Relaxed crystal structures

K3LaF6 (P21/c), relaxed in r2SCAN:
{"group": "P2_1/n", "cell": {"a": 6.454, "b": 6.698, "c": 9.166, "beta": 92.61}, "sites": [["La", "2a", 0, 0, 0], ["K", "2d", 0, 0, 0.5], ["K", "4e", 0.5237, 0.9434, 0.2385], ["F", "4e", 0.1367, 0.0776, 0.2332], ["F", "4e", 0.7087, 0.1818, 0.056], ["F", "4e", 0.1805, 0.275, 0.9129]]}

LaY3Al4O12 (Pm), relaxed in r2SCAN:
{"group": "Pm", "cell": {"a": 5.245, "b": 7.449, "c": 5.321, "beta": 90.33}, "sites": [["La", "1a", -0.0019, 0, -0.0133], ["Y", "1a", 0.4811, 0, 0.5048], ["Y", "1b", 0.4996, 0.5, 0.4174], ["Y", "1b", 0.9814, 0.5, 0.9108], ["Al", "2c", 0.4905, 0.2542, 0.9617], ["Al", "2c", 0.9936, 0.2537, 0.4578], ["O", "1a", 0.5474, 0, 0.9381], ["O", "1a", 0.9118, 0, 0.457], ["O", "1b", 0.0712, 0.5, 0.4758], ["O", "1b", 0.4092, 0.5, 0.9861], ["O", "2c", 0.2117, 0.2207, 0.7413], ["O", "2c", 0.2859, 0.2106, 0.2543], ["O", "2c", 0.7083, 0.2942, 0.6761], ["O", "2c", 0.7797, 0.2952, 0.1732]]}

LaY2Al5O12 (I41/acd), relaxed in r2SCAN:
{"group": "I4_1/acd", "origin": 2, "cell": {"a": 12.114, "c": 12.211}, "sites": [["La", "8b", 0, 0.25, 0.125], ["Y", "16e", 0.1258, 0, 0.25], ["Al", "16c", 0, 0, 0], ["Al", "8a", 0, 0.25, 0.375], ["Al", "16e", 0.3751, 0, 0.25], ["O", "32g", -0.0297, 0.0449, 0.1489], ["O", "32g", 0.1491, -0.0302, 0.0479], ["O", "32g", 0.052, 0.1471, -0.0355]]}

La3Y5Al8O24 (Pm), relaxed in r2SCAN:
{"group": "Pm", "cell": {"a": 7.504, "b": 7.471, "c": 7.486, "beta": 90.56}, "sites": [["La", "1a", 0.8815, 0, 0.1125], ["La", "1a", 0.3834, 0, 0.6182], ["La", "1b", 0.3637, 0.5, 0.1376], ["Y", "1a", 0.398, 0, 0.1133], ["Y", "1a", 0.903, 0, 0.6114], ["Y", "1b", 0.8493, 0.5, 0.6423], ["Y", "1b", 0.3561, 0.5, 0.6524], ["Y", "1b", 0.8575, 0.5, 0.1594], ["Al", "2c", 0.6268, 0.2522, 0.8762], ["Al", "2c", 0.1245, 0.2523, 0.3783], ["Al", "2c", 0.6243, 0.2512, 0.3821], ["Al", "2c", 0.1198, 0.2522, 0.8762], ["O", "1a", 0.1587, 0, 0.9207], ["O", "1a", 0.664, 0, 0.4203], ["O", "1a", 0.589, 0, 0.8649], ["O", "1a", 0.0844, 0, 0.3578], ["O", "1b", 0.6742, 0.5, 0.9084], ["O", "1b", 0.1717, 0.5, 0.4116], ["O", "1b", 0.6027, 0.5, 0.3452], ["O", "1b", 0.095, 0.5, 0.8297], ["O", "2c", 0.3744, 0.208, 0.341], ["O", "2c", 0.8733, 0.2117, 0.8354], ["O", "2c", 0.5903, 0.2939, 0.6287], ["O", "2c", 0.0845, 0.2912, 0.1269], ["O", "2c", 0.3727, 0.2832, 0.8979], ["O", "2c", 0.8745, 0.2915, 0.4104], ["O", "2c", 0.6479, 0.2243, 0.1287], ["O", "2c", 0.1492, 0.2164, 0.6265]]}
